Relaxed point defects in NaZnP (P63/mmc)

Each is one defect in a periodic cell, named by the atoms that it adds and removes. Nearby atoms may have rearranged, and its site needn't be the most stable one. Unless it was free, the lattice is the bulk crystal's, which may come from another functional.

One Zn vacancy (Na16P16Zn15, charge -2), relaxed in r2SCAN:
47
Lattice="10.0167 -3.4699 0 2.0033 10.4096 0 6.01 3.4699 8.5832" pbc="T T T"
P 10.005 -1.164 2.117
Zn 6.015 1.156 2.146
P 8.009 2.308 2.146
Zn 8.008 4.621 2.129
Zn 12.023 4.629 2.145
P 10.007 5.774 2.134
Zn 6.004 8.093 2.126
Zn 9.998 8.085 2.114
P 8.003 9.248 2.129
P 4.001 9.252 2.142
Zn 2.002 1.157 2.162
Zn 10.014 1.155 2.163
P 4.003 2.307 2.155
P 12.011 2.311 2.154
Zn 3.99 4.616 2.177
P 5.997 5.775 2.172
Na 6.022 3.437 4.333
Na 10.027 3.459 4.347
Na 14.005 3.493 4.334
Na 8.032 6.949 4.335
Na 6.007 10.423 4.344
Na 11.862 -0.091 4.495
Na 12.011 7.163 4.495
Na 10.21 10.284 4.506
P 10.052 1.168 6.433
P 14.018 1.152 6.436
Zn 8.076 2.301 6.436
Zn 11.994 2.361 6.439
P 7.982 4.608 6.445
P 12.027 4.679 6.437
Zn 5.993 5.773 6.433
Zn 9.963 5.801 6.438
Zn 14.043 5.843 6.432
P 5.978 8.078 6.428
P 9.992 8.082 6.436
P 14.049 8.121 6.43
Zn 8.001 9.196 6.432
Zn 16.055 9.203 6.434
P 8.062 11.545 6.432
Na 12.02 7.171 8.365
Na 10.215 10.293 8.364
Na 13.85 10.309 8.375
Na 6.023 3.447 8.539
Na 10.026 3.457 8.525
Na 14.008 3.494 8.541
Na 16.017 6.95 8.523
Na 8.033 6.954 8.543

One interstitial P atom (Na16P17Zn16, charge +1), relaxed in r2SCAN:
49
Lattice="10.0167 -3.4699 0 2.0033 10.4096 0 6.01 3.4699 8.5832" pbc="T T T"
P 3.628 9.516 0.555
Zn 1.918 1.18 2.036
Zn 11.955 4.698 2.002
P 3.966 2.293 2.13
P 8.018 2.339 2.099
P 12.043 2.376 2.096
Zn 3.99 4.605 2.125
Zn 8.024 4.649 2.143
P 6.003 5.758 2.103
P 9.971 -1.104 2.207
Zn 6.011 1.211 2.164
Zn 10.04 1.211 2.181
P 9.979 5.854 2.218
P 7.982 9.301 2.177
Zn 6.07 8.039 2.34
Zn 9.96 8.173 2.267
P 4.084 9.206 2.635
Na 12.026 -0.037 4.247
Na 8.032 0.124 4.334
Na 13.984 3.332 4.3
Na 6.107 3.471 4.315
Na 10.018 3.5 4.292
Na 8.079 6.929 4.35
Na 11.958 6.961 4.325
Na 6.12 10.504 4.332
P 10.078 1.136 6.253
P 14.04 1.182 6.334
Zn 14.06 5.778 6.334
P 6.05 8.108 6.328
Zn 12.039 2.317 6.366
P 12.055 4.631 6.431
P 8.059 4.65 6.391
Zn 6.052 5.797 6.365
P 14.06 8.09 6.362
Zn 8.049 9.273 6.439
Zn 12.071 9.252 6.352
Zn 16.042 9.272 6.386
Zn 10.053 5.793 6.455
P 10.052 8.106 6.457
P 8.03 11.587 6.492
Zn 8.119 2.307 6.674
Na 10.27 3.513 8.539
Na 8.002 6.945 8.54
Na 16.011 6.937 8.521
Na 12.085 6.96 8.543
Na 10.133 10.22 8.529
Na 15.416 0.352 8.582
Na 14.039 3.546 8.563
Na 13.935 10.45 8.568

One interstitial P atom (Na16P17Zn16, charge +3), relaxed in r2SCAN:
49
Lattice="10.0167 -3.4699 0 2.0033 10.4096 0 6.01 3.4699 8.5832" pbc="T T T"
P 9.987 8.172 1.388
P 6.012 5.828 1.997
Zn 1.948 1.159 2.069
Zn 6.018 1.249 2.114
Zn 9.956 1.163 2.103
P 3.949 2.332 2.06
P 11.967 2.311 2.086
P 8.022 2.421 2.058
Zn 12.077 4.646 2.094
Zn 4.012 4.67 2.067
Zn 8.04 4.741 2.08
Zn 6.088 8.127 2.087
P 4.068 9.266 2.056
P 9.824 -1.235 2.335
P 10.051 6.037 2.338
P 8.194 9.23 2.421
Zn 10.019 8.099 3.844
Na 12.135 0.092 4.29
Na 7.995 0.474 4.343
Na 10.044 3.43 4.304
Na 5.992 3.532 4.289
Na 12.427 6.732 4.334
Na 4.026 6.945 4.281
Na 5.959 10.519 4.306
Na 7.598 6.738 4.367
P 10.029 8.129 6.15
Zn 10.036 5.78 6.337
Zn 7.994 9.311 6.319
Zn 12.057 9.303 6.257
P 10.027 1.204 6.385
P 14.025 1.174 6.361
Zn 12.033 2.346 6.403
Zn 8.03 2.38 6.449
P 12.053 4.66 6.387
Zn 14.07 5.811 6.445
P 14.043 8.125 6.387
Zn 16.038 9.282 6.409
P 8.027 11.614 6.404
P 8.014 4.678 6.464
Zn 5.974 5.792 6.51
P 6.03 8.111 6.456
Na 6.094 3.404 8.438
Na 13.994 3.667 8.437
Na 13.904 10.358 8.353
Na 9.995 3.565 8.489
Na 16.081 6.913 8.494
Na 8.045 7.003 8.475
Na 12.082 6.988 8.484
Na 10.055 10.48 8.483

P in place of one Na atom (Na15P17Zn16, charge +2), relaxed in r2SCAN:
48
Lattice="10.0167 -3.4699 0 2.0033 10.4096 0 6.01 3.4699 8.5832" pbc="T T T"
Na 4.183 0.029 0.012
Na 6.072 3.511 -0.001
Na 2.08 3.616 0.004
P 0.712 0.373 0.239
P 3.9 9.373 1.742
P 10.061 -1.299 1.796
Zn 6.022 8.122 1.931
Zn 10.043 1.146 1.965
Zn 11.934 4.633 2.019
Zn 9.982 8.022 2.03
P 8.027 2.282 2.122
P 12.029 2.312 2.121
Zn 4.015 4.648 2.145
P 5.984 5.813 2.114
P 8.013 9.264 2.123
Zn 6.036 1.159 2.154
P 4.074 2.351 2.232
Zn 7.986 4.613 2.208
Zn 2.123 1.238 2.321
P 9.957 5.75 2.294
Na 10.097 3.367 4.236
Na 7.962 7.064 4.239
Na 7.946 0.057 4.312
Na 12.075 0.063 4.335
Na 14.022 3.362 4.332
Na 11.872 6.858 4.314
Na 6.085 10.443 4.348
Na 5.918 3.424 4.367
P 14.001 8.087 6.34
P 9.983 1.13 6.37
P 13.974 1.151 6.413
Zn 11.982 2.285 6.426
P 11.96 4.603 6.41
Zn 13.968 5.778 6.399
P 5.966 8.093 6.442
P 9.959 8.064 6.381
Zn 7.969 9.249 6.421
Zn 11.983 9.214 6.365
P 7.982 11.543 6.423
Zn 7.975 2.225 6.544
Zn 16.022 9.26 6.492
Zn 5.912 5.794 6.563
Zn 9.994 5.775 6.627
P 7.903 4.557 7.033
Na 13.906 3.497 8.525
Na 15.956 6.964 8.524
Na 9.984 10.287 8.511
Na 14.022 10.337 8.513

P in place of one Na atom (Na15P17Zn16, charge -4), relaxed in r2SCAN:
48
Lattice="10.0167 -3.4699 0 2.0033 10.4096 0 6.01 3.4699 8.5832" pbc="T T T"
Na 3.823 0.029 0.008
Na 10.023 3.322 0.007
Na 8.101 6.934 0.004
P 9.994 -1.314 0.55
Zn 10.006 0.638 2.041
Zn 1.618 1.227 2.05
Zn 12.028 4.544 1.992
Zn 5.939 1.145 2.104
P 8.023 2.197 2.118
P 11.971 2.194 2.065
P 3.91 2.265 2.07
Zn 4.022 4.597 2.071
P 6.04 5.74 2.097
P 10.046 5.747 2.137
Zn 6.048 8.096 2.095
Zn 10.361 8.172 2.06
P 4.003 9.207 2.109
P 8.085 9.218 2.109
Zn 8.067 4.548 2.152
P 12.023 9.158 3.621
Na 12.259 0.05 4.249
Na 9.998 3.268 4.18
Na 4.092 6.877 4.245
Na 8.071 6.923 4.208
Na 5.89 10.441 4.219
Na 7.785 0.113 4.301
Na 5.994 3.499 4.277
Na 12.014 6.549 4.271
Zn 12.052 9.208 6.003
P 8.035 4.591 6.097
P 13.977 1.131 6.163
P 6.018 8.053 6.158
Zn 11.975 2.264 6.385
P 12.04 4.607 6.411
Zn 9.993 5.736 6.374
Zn 14.087 5.78 6.411
Zn 7.991 9.205 6.363
P 8.014 11.527 6.372
Zn 7.991 2.327 6.461
Zn 16.05 9.244 6.5
P 9.989 1.147 6.626
P 10.005 8.05 6.572
P 14.065 8.065 6.694
Zn 6.007 5.683 6.786
Na 13.783 3.537 8.479
Na 8.189 7.015 8.48
Na 12.03 6.987 8.529
Na 10.088 10.357 8.503

P in place of one Na atom (Na15P17Zn16, charge -1, atomic moments summing to 0.5 μB), relaxed in r2SCAN:
48
Lattice="10.0167 -3.4699 0 2.0033 10.4096 0 6.01 3.4699 8.5832" pbc="T T T"
Na 4.095 -0.016 0.028
Na 5.952 3.456 0.037
Na 10.013 3.501 0.039
Na 2.02 3.553 0.038
Na 8.035 6.911 0.039
Na 8.012 -0.074 0.073
Na 3.938 6.968 0.051
Zn 1.942 1.153 1.811
P 3.992 2.314 2.139
P 7.999 2.303 2.127
P 11.996 2.339 2.1
Zn 12.008 4.682 2.144
Zn 5.994 8.094 2.144
P 8.014 9.23 2.112
Zn 5.994 1.149 2.157
Zn 10 1.146 2.155
Zn 3.983 4.629 2.158
Zn 7.989 4.614 2.207
P 5.985 5.78 2.155
Zn 10.059 8.076 2.17
P 9.978 5.771 2.265
P 4.009 9.239 2.331
P 9.998 -1.129 2.408
Na 5.92 3.412 4.25
Na 10.043 3.355 4.245
Na 5.905 10.463 4.245
Na 12.01 -0.103 4.256
Na 14.01 3.445 4.318
Na 7.941 7.025 4.255
Na 12.109 6.992 4.288
Na 9.996 10.441 4.33
P 8.057 4.626 5.98
P 7.903 11.477 6.243
P 13.906 1.109 6.262
Zn 10.047 5.809 6.287
Zn 11.942 2.279 6.426
Zn 7.943 9.201 6.427
P 9.919 1.172 6.54
P 11.995 4.597 6.475
Zn 14.004 5.74 6.519
P 9.977 8.092 6.484
P 13.977 8.067 6.538
Zn 15.988 9.228 6.476
Zn 11.976 9.258 6.495
Zn 7.835 2.264 6.598
Zn 5.894 5.655 6.594
P 5.975 7.998 6.576
P 7.305 4.195 8.028

P in place of one Zn atom (Na16P17Zn15, charge +3), relaxed in r2SCAN:
48
Lattice="10.0167 -3.4699 0 2.0033 10.4096 0 6.01 3.4699 8.5832" pbc="T T T"
Na 8.016 -0.042 0.077
Na 4 0.075 0.101
Na 1.928 3.416 0.109
Na 6.033 3.407 0.133
Na 10.075 3.43 0.099
Na 3.968 6.988 0.138
Na 8.07 6.967 0.143
Na 11.989 6.962 0.081
Zn 6.009 1.151 2.147
P 4 2.305 2.148
P 8.012 2.31 2.145
P 12.019 2.308 2.126
Zn 4.01 4.622 2.105
Zn 8.01 4.623 2.14
Zn 12.019 4.626 2.145
P 6.006 5.775 2.089
Zn 6.002 8.092 2.124
P 4.004 9.249 2.14
P 8.005 9.244 2.136
P 10.013 -1.159 2.196
Zn 2.002 1.148 2.16
Zn 10.014 1.154 2.152
P 10.012 5.784 2.161
Zn 10.02 8.1 2.179
Na 12.075 0.031 4.138
Na 7.976 0.041 4.161
Na 5.982 3.484 4.209
Na 10.007 3.546 4.188
Na 4.009 6.9 4.2
Na 7.936 6.91 4.178
Na 12.048 6.88 4.151
Na 6.07 10.351 4.182
P 14.041 1.165 6.434
Zn 12.048 2.247 6.438
Zn 7.924 2.36 6.449
P 12.026 4.557 6.433
P 8.088 4.682 6.431
Zn 14.021 5.678 6.433
Zn 6.025 5.789 6.437
Zn 10.111 5.779 6.422
P 6.095 8.129 6.436
P 13.869 8.147 6.411
P 10.187 8.194 6.437
P 12.028 9.256 6.44
Zn 15.985 9.308 6.429
P 7.957 11.604 6.441
P 9.987 0.995 6.451
Zn 8.054 9.335 6.454

Na in place of one P atom (Na17P15Zn16, charge -2), relaxed in r2SCAN:
48
Lattice="10.0167 -3.4699 0 2.0033 10.4096 0 6.01 3.4699 8.5832" pbc="T T T"
Na 10.203 3.317 0.015
Na 11.985 6.808 0.004
Na 4.16 6.976 0.01
Na 3.67 0.254 0.074
Zn 6.133 -1.214 0.979
Zn 1.521 1.705 1.691
P 8.106 2.148 2.088
P 12.073 2.195 2.088
P 3.939 2.375 2.112
Zn 8.16 4.477 2.114
Zn 12.069 4.517 2.085
Zn 4.133 4.669 2.103
P 10.103 5.739 2.126
P 6.154 5.792 2.124
P 3.984 9.309 2.144
Zn 5.96 1.235 2.35
Zn 10.227 0.598 2.493
Zn 5.965 8.136 2.463
Na 10.598 8.458 2.606
P 7.924 9.397 3.233
Na 5.605 10.696 4.115
Na 8.166 6.707 4.179
Na 10.208 3.302 4.269
Na 6.098 3.546 4.288
Na 12.215 6.641 4.322
Na 12.254 0.164 4.443
Na 13.98 3.349 4.396
Na 8.134 0.374 4.472
Zn 8.061 9.272 5.887
P 8.172 4.614 6.227
P 10.138 8.084 6.198
Zn 10.168 5.768 6.318
Zn 12.111 9.262 6.26
P 14.163 1.125 6.407
Zn 14.133 5.756 6.435
P 6.108 8.056 6.387
P 14.125 8.081 6.409
Zn 16.173 9.221 6.433
P 10.125 1.165 6.52
Zn 8.116 2.33 6.516
P 12.142 4.588 6.451
Zn 6.161 5.729 6.502
P 8.138 11.539 6.559
Zn 12.15 2.276 7.085
Na 8.236 7.226 8.33
Na 14.441 3.667 8.507
Na 14.119 10.009 8.547
Na 12.085 6.84 8.575

Na in place of one P atom (Na17P15Zn16, charge +3, atomic moments summing to 0.4 μB), relaxed in r2SCAN:
48
Lattice="10.0167 -3.4699 0 2.0033 10.4096 0 6.01 3.4699 8.5832" pbc="T T T"
Na 10.032 -1.125 1.02
P 7.923 2.34 2.12
P 3.999 2.397 2.119
P 10.062 5.713 2.148
P 7.977 9.326 2.129
Zn 2.339 0.934 2.208
Zn 5.937 1.201 2.221
P 12.092 2.263 2.158
Zn 4.094 4.674 2.226
Zn 8.022 4.651 2.16
P 6.05 5.802 2.178
Zn 9.674 7.898 2.249
Zn 6.041 8.085 2.158
P 3.99 9.156 2.2
Zn 9.995 1.562 2.266
Zn 12.021 4.542 2.253
Na 12.124 0.042 4.325
Na 12.025 6.84 4.332
Na 9.91 10.46 4.322
Na 6.035 3.534 4.417
Na 4.086 6.918 4.421
Na 6.061 10.334 4.439
Na 9.983 3.566 4.452
Na 7.874 6.856 4.49
P 10.015 1.153 6.298
P 10.022 8.097 6.271
P 14.024 8.097 6.317
Zn 12.019 9.251 6.274
Zn 8.016 2.306 6.417
Zn 12.018 2.299 6.385
P 12.012 4.626 6.353
Zn 10.016 5.784 6.442
Zn 14.022 5.784 6.419
Zn 8.012 9.247 6.436
Zn 16.017 9.251 6.399
P 8.012 11.556 6.356
P 14.028 1.157 6.568
Zn 5.999 5.77 6.592
P 8.004 4.623 6.674
P 6.011 8.08 6.673
Na 13.951 10.366 8.429
Na 10.067 3.414 8.459
Na 13.636 3.674 8.473
Na 12.048 7.009 8.478
Na 16.001 6.99 8.471
Na 8.405 7.173 8.47
Na 10.093 10.401 8.486
Na 8.01 13.442 8.49

Na in place of one P atom (Na17P15Zn16, charge -1, atomic moments summing to 0.4 μB), relaxed in r2SCAN:
48
Lattice="10.0167 -3.4699 0 2.0033 10.4096 0 6.01 3.4699 8.5832" pbc="T T T"
Na 3.728 0.233 0.057
Zn 6.11 -1.25 0.96
Zn 1.654 1.615 1.925
P 8.108 2.122 2.083
P 12.095 2.218 2.095
P 3.971 2.365 2.121
Zn 8.164 4.468 2.12
Zn 12.066 4.547 2.086
Zn 4.139 4.662 2.113
P 10.095 5.733 2.124
P 6.151 5.785 2.125
P 3.98 9.344 2.138
Zn 10.23 0.716 2.333
Zn 5.972 1.185 2.353
Zn 5.972 8.135 2.424
Na 10.587 8.442 2.561
P 7.933 9.363 3.219
Na 8.173 6.692 4.203
Na 5.66 10.663 4.171
Na 10.218 3.343 4.293
Na 6.1 3.528 4.318
Na 12.187 6.645 4.339
Na 12.23 0.194 4.45
Na 13.974 3.351 4.403
Na 8.136 0.352 4.46
Zn 8.065 9.271 5.897
P 10.133 8.08 6.176
Zn 10.155 5.771 6.348
Zn 12.1 9.25 6.3
P 14.151 1.134 6.417
P 10.115 1.158 6.448
P 8.139 4.63 6.36
Zn 14.123 5.77 6.423
P 6.109 8.078 6.414
P 14.119 8.088 6.399
Zn 16.165 9.232 6.432
Zn 8.111 2.33 6.503
P 12.132 4.594 6.462
Zn 6.126 5.761 6.458
P 8.13 11.549 6.527
Zn 12.124 2.266 7.062
Na 14.335 3.699 8.438
Na 8.228 7.192 8.353
Na 14.135 9.996 8.544
Na 16.232 6.812 8.566
Na 12.087 6.858 8.567
Na 10.146 10.426 8.555
Na 8.012 13.76 8.568

Na in place of one P atom (Na17P15Zn16, charge -3, atomic moments summing to 1.1 μB), relaxed in r2SCAN:
48
Lattice="10.0167 -3.4699 0 2.0033 10.4096 0 6.01 3.4699 8.5832" pbc="T T T"
Na 10.203 3.324 0.029
Na 6.09 3.365 0.019
Na 8.089 6.582 0.036
Na 4.173 6.937 0.001
Na 2.06 10.296 0.027
Na 3.685 0.249 0.09
Zn 6.014 -1.14 0.955
P 12.103 2.198 2.106
P 3.963 2.326 2.111
Zn 12.111 4.528 2.106
Zn 4.139 4.616 2.136
P 10.134 5.738 2.122
P 4.052 9.283 2.134
Zn 11.607 -1.878 2.154
Zn 10.2 0.658 2.184
Zn 6.023 1.113 2.185
P 8.139 2.192 2.175
Zn 8.176 4.489 2.168
P 6.152 5.732 2.185
Zn 6.106 8.108 2.265
Na 10.569 8.502 2.35
P 7.977 9.348 3.292
Na 10.227 3.32 4.249
Na 8.179 6.699 4.211
Na 5.685 10.657 4.159
Na 6.079 3.438 4.275
Na 12.164 6.736 4.278
Na 4.078 6.874 4.322
Na 12.187 0.182 4.422
Na 8.155 0.341 4.417
Zn 8.054 9.275 5.871
P 12.128 4.596 6.315
P 10.116 8.091 6.322
Zn 12.098 9.248 6.301
P 14.121 1.139 6.409
P 10.098 1.163 6.394
P 8.129 4.641 6.363
Zn 10.153 5.777 6.356
Zn 14.11 5.781 6.382
P 6.091 8.093 6.445
Zn 8.101 2.331 6.488
Zn 6.098 5.77 6.516
P 14.12 8.092 6.462
Zn 16.156 9.241 6.475
P 8.121 11.553 6.575
Zn 12.093 2.291 7.044
Na 8.195 7.111 8.422
Na 14.245 3.803 8.468

One interstitial Zn atom (Na32P32Zn33, charge +2), relaxed in r2SCAN:
97
Lattice="2.0033 10.4096 -8.5832 2.0033 10.4096 8.5832 10.0167 -3.4699 -8.5832" pbc="T T T"
Zn 10.054 8.112 -15.019
P 12.153 9.192 -15.021
Na 11.723 6.77 -12.832
Zn 12.03 9.263 -10.876
Zn 8.043 9.24 -10.762
P 10.023 1.163 -10.745
P 7.996 4.623 -10.685
Zn 9.987 5.773 -10.699
P 6.011 8.109 -10.746
P 10.034 8.09 -10.739
P 12.027 11.571 -10.704
Na 9.996 3.475 -8.561
Na 8.008 6.923 -8.561
Na 11.969 6.911 -8.566
Na 6.323 10.241 -8.621
Na 10.065 10.4 -8.595
Na 8.072 13.915 -8.571
Na 11.99 13.89 -8.574
Zn 4.012 11.57 -7.697
Zn 10.031 1.132 -6.437
Zn 6.017 1.161 -6.436
P 8.029 2.303 -6.435
Zn 4.015 4.63 -6.437
Zn 8.011 4.624 -6.438
P 6.01 5.8 -6.436
P 10.023 5.786 -6.436
Zn 2.036 8.12 -6.435
Zn 5.997 8.121 -6.439
Zn 10.036 8.097 -6.436
P 8.038 9.25 -6.435
P 12.042 9.262 -6.435
P 4.021 9.398 -6.438
Zn 7.987 11.575 -6.435
Zn 12.02 11.583 -6.435
P 5.898 12.659 -6.438
P 10.004 12.724 -6.435
Zn 6.003 15.012 -6.436
Zn 10.01 15.032 -6.434
P 8.008 16.179 -6.434
P 12.016 16.188 -6.433
Zn 4.014 11.574 -5.18
Na 4.078 -0.02 -4.3
Na 7.973 0.04 -4.305
Na 2.02 3.549 -4.301
Na 6.001 3.466 -4.274
Na 9.999 3.479 -4.312
Na 4.021 6.887 -4.304
Na 8.009 6.924 -4.314
Na 11.972 6.918 -4.298
Na 6.32 10.237 -4.251
Na 10.066 10.401 -4.273
Na 8.07 13.917 -4.298
Na 11.99 13.892 -4.291
Na 10.01 17.323 -4.291
Na 4.006 14.244 -4.247
P 4.014 11.577 -2.725
Zn 4.015 9.264 -2.295
Zn 6.022 12.736 -2.275
Zn 8.014 2.311 -2.151
P 3.996 4.635 -2.152
P 7.997 4.624 -2.185
Zn 2.002 5.824 -2.177
Zn 9.988 5.772 -2.168
P 6.008 1.153 -2.147
Zn 6.003 5.793 -2.149
P 1.999 8.125 -2.149
P 6.012 8.109 -2.123
P 10.033 8.09 -2.127
Zn 8.043 9.241 -2.108
P 8.009 11.564 -2.144
Zn 10.016 12.72 -2.135
P 5.998 15.045 -2.135
Zn 4.005 16.235 -2.105
Zn 8.004 16.202 -2.135
Zn 4.021 2.327 -2.013
Zn 12.028 9.264 -1.99
Zn 6.019 19.674 -1.991
P 2.011 1.168 -1.567
Na 2.009 3.829 -0.034
Na 11.719 6.768 -0.036
Na 8.005 6.914 0.012
Na 4.022 6.997 -0.011
Na 6.084 10.384 0.015
Na 9.975 10.451 0.017
Na 8.004 13.877 -0.018
Na 4.022 13.96 0.017
Na 6.021 17.298 0.018
P 2.013 5.806 2.148
Zn 2.013 8.114 2.147
P 4.027 9.266 2.148
Zn 4.022 11.575 2.146
P 6.021 12.728 2.147
P 4.021 16.215 2.15
Zn 6.025 8.088 2.15
P 8.041 9.252 2.15
Na 4.017 6.997 4.31
P 2.001 8.126 6.449

P in place of one Zn atom (Na32P33Zn31, charge +2, atomic moments summing to 0.5 μB), relaxed in r2SCAN:
96
Lattice="2.0033 10.4096 -8.5832 2.0033 10.4096 8.5832 10.0167 -3.4699 -8.5832" pbc="T T T"
Na 12.016 6.934 -12.988
P 10.143 8.174 -10.853
P 12.028 11.423 -10.831
P 9.983 1.16 -10.727
P 8.037 4.685 -10.737
Zn 10.072 5.788 -10.721
P 6.068 8.095 -10.739
Zn 8.042 9.305 -10.721
P 7.997 11.58 -10.705
Zn 9.987 12.69 -10.726
P 12.023 9.26 -10.451
Na 8.017 0.005 -8.574
Na 10.016 3.465 -8.555
Na 2.008 10.413 -8.574
Na 6.005 10.411 -8.555
Na 7.997 13.881 -8.561
Na 6.019 3.478 -8.543
Na 4.02 6.944 -8.543
Na 7.958 6.909 -8.524
Na 12.028 13.94 -8.524
Na 9.99 10.432 -8.448
Zn 8.014 -2.316 -6.458
P 10.022 -1.157 -6.451
Zn 10.019 1.158 -6.453
P 10.021 5.782 -6.456
P 8.019 9.251 -6.456
Zn 4.011 11.564 -6.452
Zn 10.016 15.033 -6.451
Zn 6.013 1.156 -6.439
P 8.019 2.313 -6.436
Zn 4.015 4.627 -6.412
Zn 8.012 4.624 -6.432
P 6.017 5.782 -6.422
Zn 2.007 8.094 -6.441
Zn 6.01 8.092 -6.431
Zn 10.018 8.094 -6.411
P 4.013 9.251 -6.437
P 12.026 9.252 -6.41
Zn 8.015 11.569 -6.434
Zn 12.025 11.567 -6.408
P 6.015 12.722 -6.428
P 10.025 12.722 -6.445
P 12.024 16.19 -6.435
Na 8.01 0.001 -4.406
Na 10.024 3.533 -4.37
Na 6.065 10.384 -4.369
Na 4.014 13.883 -4.404
Na 9.958 17.316 -4.379
Na 2 3.468 -4.281
Na 6.005 3.47 -4.314
Na 4.003 6.935 -4.314
Na 8.018 6.941 -4.313
Na 10.017 10.417 -4.293
Na 8.021 13.894 -4.328
Na 12.024 13.879 -4.315
P 3.88 11.652 -2.254
P 3.992 4.623 -2.152
P 8.033 4.595 -2.154
P 5.988 8.137 -2.152
Zn 8.011 9.262 -2.15
P 7.969 11.581 -2.158
P 3.993 18.467 -2.154
P 1.986 1.133 -2.143
Zn 3.978 2.312 -2.138
Zn 1.984 5.765 -2.137
Zn 5.999 5.78 -2.149
Zn 10.02 5.782 -2.149
P 2.002 8.083 -2.12
P 10.001 8.092 -2.147
Zn 3.96 9.248 -2.141
Zn 12.01 9.251 -2.146
Zn 5.999 12.776 -2.138
Zn 10.005 12.762 -2.146
P 6.029 15.051 -2.112
Zn 4.045 16.162 -2.139
Zn 8.03 16.207 -2.142
Zn 6.034 19.638 -2.145
Na 1.998 3.469 0.007
Na 3.999 6.926 0.023
Na 8.017 6.943 0.015
Na 2.007 10.373 0.134
Na 6.069 10.384 0.06
Na 4.05 13.908 0.147
Zn 4.009 4.625 2.133
P 6.013 5.781 2.126
Zn 2.009 8.092 2.148
Zn 6.009 8.093 2.133
P 4.014 9.253 2.138
P 6.017 12.722 2.141
P 4.014 16.192 2.143
P 2.009 5.782 2.156
P 8.017 9.252 2.151
Zn 4.013 11.564 2.174
Na 4.019 6.94 4.256
Na 2.01 10.406 4.291
Na 6.011 10.412 4.269

One Na vacancy (Na31P32Zn32, charge -1), relaxed in r2SCAN:
95
Lattice="2.0033 10.4096 -8.5832 2.0033 10.4096 8.5832 10.0167 -3.4699 -8.5832" pbc="T T T"
Zn 10.061 8.064 -15.066
P 12.019 9.273 -14.951
Na 10.03 3.472 -12.877
Na 8.022 6.95 -12.877
Na 12.018 6.939 -12.874
Na 10.024 10.391 -12.872
P 10.012 1.136 -10.709
P 8.001 4.624 -10.719
Zn 10.009 5.782 -10.723
P 5.985 8.11 -10.71
P 10.006 8.096 -10.708
Zn 8.001 9.255 -10.712
Zn 12.014 9.254 -10.727
P 12.014 11.566 -10.719
Zn 10.023 12.737 -10.717
Na 8.037 -0.043 -8.583
Na 10.022 3.454 -8.578
Na 12.019 6.94 -8.585
Na 8.001 6.953 -8.579
Na 5.948 10.411 -8.585
Na 10.012 10.417 -8.585
Na 12.048 13.934 -8.582
P 10.022 5.782 -6.46
Zn 2 8.147 -6.482
P 8.018 9.251 -6.45
P 12.026 9.254 -6.461
Zn 3.951 11.531 -6.489
Zn 7.998 11.562 -6.451
Zn 12.024 11.571 -6.456
P 5.987 12.706 -6.46
Zn 6.011 1.143 -6.446
Zn 10.016 1.157 -6.409
P 8.014 2.314 -6.436
Zn 3.998 4.63 -6.446
Zn 8.014 4.624 -6.445
P 6.015 5.777 -6.437
Zn 6.012 8.092 -6.409
Zn 10.018 8.097 -6.441
P 4.027 9.236 -6.366
P 10.012 12.712 -6.438
Zn 10.009 15.029 -6.414
P 11.998 16.176 -6.36
Na 6.013 3.471 -4.293
Na 10.019 3.501 -4.283
Na 8.042 6.926 -4.283
Na 3.994 6.956 -4.288
Na 5.978 10.422 -4.302
Na 10.028 10.394 -4.296
Na 4.002 13.846 -4.302
Na 8.009 13.878 -4.292
P 2.022 1.172 -2.223
Zn 4.012 2.319 -2.17
P 9.993 8.112 -2.22
Zn 8.009 9.257 -2.176
Zn 4.005 16.192 -2.176
P 6.015 1.16 -2.147
P 4.008 4.636 -2.147
P 8.033 4.642 -2.125
Zn 1.996 5.777 -2.128
Zn 6.023 5.786 -2.134
Zn 10.069 5.817 -2.096
P 1.994 8.094 -2.125
P 6.003 8.097 -2.135
Zn 12.02 9.201 -2.102
Zn 4.002 9.251 -2.143
P 3.998 11.566 -2.125
P 8.006 11.571 -2.148
Zn 6.007 12.724 -2.139
Zn 10.023 12.718 -2.138
P 6.006 15.034 -2.148
Zn 8.009 16.205 -2.138
Na 1.972 3.414 -0.001
Na 6.009 3.47 -0.002
Na 4.01 6.933 -0.001
Na 8.071 6.937 0.001
Na 6.02 10.396 -0.007
Na 4 13.895 -0.007
Na 8.012 13.879 -0.001
Na 5.984 17.392 0
Zn 3.998 4.612 2.132
P 2.007 5.783 2.134
P 6.002 5.779 2.146
Zn 2.006 8.094 2.143
Zn 6.019 8.094 2.128
P 8.034 9.239 2.126
P 4.015 9.252 2.123
Zn 4.01 11.566 2.139
P 6.019 12.724 2.134
P 4.008 16.212 2.126
Na 3.998 6.958 4.288
Na 2.004 10.41 4.29
Na 5.998 10.399 4.293
Na 3.991 13.875 4.293
P 2.001 8.075 6.365
Zn 3.959 9.284 6.482
